Relaxed crystal structures

Sr2WO5 (Pnma), relaxed in r2SCAN:
{"group": "Pnma", "cell": {"a": 7.209, "b": 5.548, "c": 10.945}, "sites": [["Sr", "4c", 0.0211, 0.25, 0.2166], ["Sr", "4c", 0.3172, 0.25, 0.9149], ["W", "4c", 0.3124, 0.25, 0.5644], ["O", "4a", 0, 0, 0], ["O", "4c", 0.2271, 0.25, 0.3955], ["O", "4c", 0.4594, 0.25, 0.7042], ["O", "8d", 0.1604, 0.0021, 0.61]]}

Ra2WO5 (Pnma), relaxed in r2SCAN:
{"group": "Pnma", "cell": {"a": 7.56, "b": 5.828, "c": 11.848}, "sites": [["Ra", "4c", 0.0185, 0.25, 0.2144], ["Ra", "4c", 0.3267, 0.25, 0.9169], ["W", "4c", 0.3272, 0.25, 0.5661], ["O", "4a", 0, 0, 0], ["O", "4c", 0.2247, 0.25, 0.4158], ["O", "4c", 0.4792, 0.25, 0.6901], ["O", "8d", 0.1857, 0.0145, 0.6159]]}

WMoO6 (Pnma), relaxed in r2SCAN:
{"group": "Pnma", "cell": {"a": 16.175, "b": 5.458, "c": 5.238}, "sites": [["Mo", "4c", 0.0177, 0.25, 0.2291], ["W", "4c", 0.266, 0.25, 0.3245], ["O", "4a", 0, 0, 0], ["O", "4c", 0.1234, 0.25, 0.2696], ["O", "4c", -0.0221, 0.25, 0.5306], ["O", "4c", 0.3721, 0.25, 0.3418], ["O", "8d", 0.2566, 0.0025, 1.049]]}

Ba2TeO5 (Pnma), no spin, relaxed in r2SCAN:
{"group": "Pnma", "cell": {"a": 7.432, "b": 5.767, "c": 11.58}, "sites": [["Ba", "4c", 0.017, 0.25, 0.22], ["Ba", "4c", 0.3352, 0.25, 0.9193], ["Te", "4c", 0.3284, 0.25, 0.5655], ["O", "4a", 0, 0, 0], ["O", "4c", 0.2198, 0.25, 0.4145], ["O", "4c", 0.478, 0.25, 0.696], ["O", "8d", 0.1793, 0.0057, 0.6171]]}

SrSnWO5 (Pnma), relaxed in r2SCAN:
{"group": "Pnma", "cell": {"a": 7.006, "b": 5.554, "c": 11.621}, "sites": [["Sn", "4c", -0.0273, 0.25, 0.2857], ["Sr", "4c", 0.3099, 0.25, 0.9097], ["W", "4c", 0.3228, 0.25, 0.5602], ["O", "4a", 0, 0, 0], ["O", "4c", 0.208, 0.25, 0.4022], ["O", "4c", 0.4453, 0.25, 0.6988], ["O", "8d", 0.1468, 0.0063, 0.5962]]}

BaTaSbO5 (Pnma), relaxed in r2SCAN:
{"group": "Pnma", "cell": {"a": 7.279, "b": 5.706, "c": 12.092}, "sites": [["Sb", "4c", -0.0431, 0.25, 0.3121], ["Ba", "4c", 0.3018, 0.25, 0.8973], ["Ta", "4c", 0.3355, 0.25, 0.5601], ["O", "4a", 0, 0, 0], ["O", "4c", 0.1869, 0.25, 0.3979], ["O", "4c", 0.447, 0.25, 0.6955], ["O", "8d", 0.1492, 0.0017, 0.5957]]}

BaTaAsO5 (Pnma), relaxed in r2SCAN:
{"group": "Pnma", "cell": {"a": 7.182, "b": 5.589, "c": 12.509}, "sites": [["As", "4c", -0.0471, 0.25, 0.3378], ["Ba", "4c", 0.2936, 0.25, 0.8838], ["Ta", "4c", 0.3304, 0.25, 0.5569], ["O", "4a", 0, 0, 0], ["O", "4c", 0.1773, 0.25, 0.3972], ["O", "4c", 0.4337, 0.25, 0.6891], ["O", "8d", 0.1406, -0.0063, 0.5864]]}

BaNbAsO5 (Pnma), relaxed in r2SCAN:
{"group": "Pnma", "cell": {"a": 7.21, "b": 5.592, "c": 12.479}, "sites": [["As", "4c", -0.0471, 0.25, 0.3351], ["Ba", "4c", 0.2977, 0.25, 0.8889], ["Nb", "4c", 0.3328, 0.25, 0.5598], ["O", "4a", 0, 0, 0], ["O", "4c", 0.1741, 0.25, 0.3952], ["O", "4c", 0.4367, 0.25, 0.6902], ["O", "8d", 0.1424, -0.0063, 0.5887]]}

RaTaAsO5 (Pnma), relaxed in r2SCAN:
{"group": "Pnma", "cell": {"a": 7.264, "b": 5.625, "c": 13.05}, "sites": [["As", "4c", -0.054, 0.25, 0.3483], ["Ra", "4c", 0.2899, 0.25, 0.8751], ["Ta", "4c", 0.3296, 0.25, 0.5519], ["O", "4a", 0, 0, 0], ["O", "4c", 0.1727, 0.25, 0.4001], ["O", "4c", 0.4234, 0.25, 0.6804], ["O", "8d", 0.1422, -0.0068, 0.5796]]}

PaReO6 (Fd-3m), relaxed in r2SCAN:
{"group": "Fd-3m", "origin": 2, "cell": {"a": 9.865}, "sites": [["Pa", "8a", 0.125, 0.125, 0.125], ["Re", "8b", 0.375, 0.375, 0.375], ["O", "16c", 0, 0, 0], ["O", "32e", 0.2743, 0.2743, 0.2743]]}

UReO6 (Pnma), relaxed in r2SCAN:
{"group": "Pnma", "cell": {"a": 7.208, "b": 6.76, "c": 9.947}, "sites": [["U", "4c", 0.0276, 0.25, 0.1267], ["Re", "4c", -0.0197, 0.25, 0.6259], ["O", "4a", 0, 0, 0], ["O", "4c", 0.2945, 0.25, 0.2785], ["O", "4c", 0.1979, 0.25, 0.5591], ["O", "4c", -0.1812, 0.25, 0.4957], ["O", "8d", -0.0478, 0.0424, 0.7242]]}
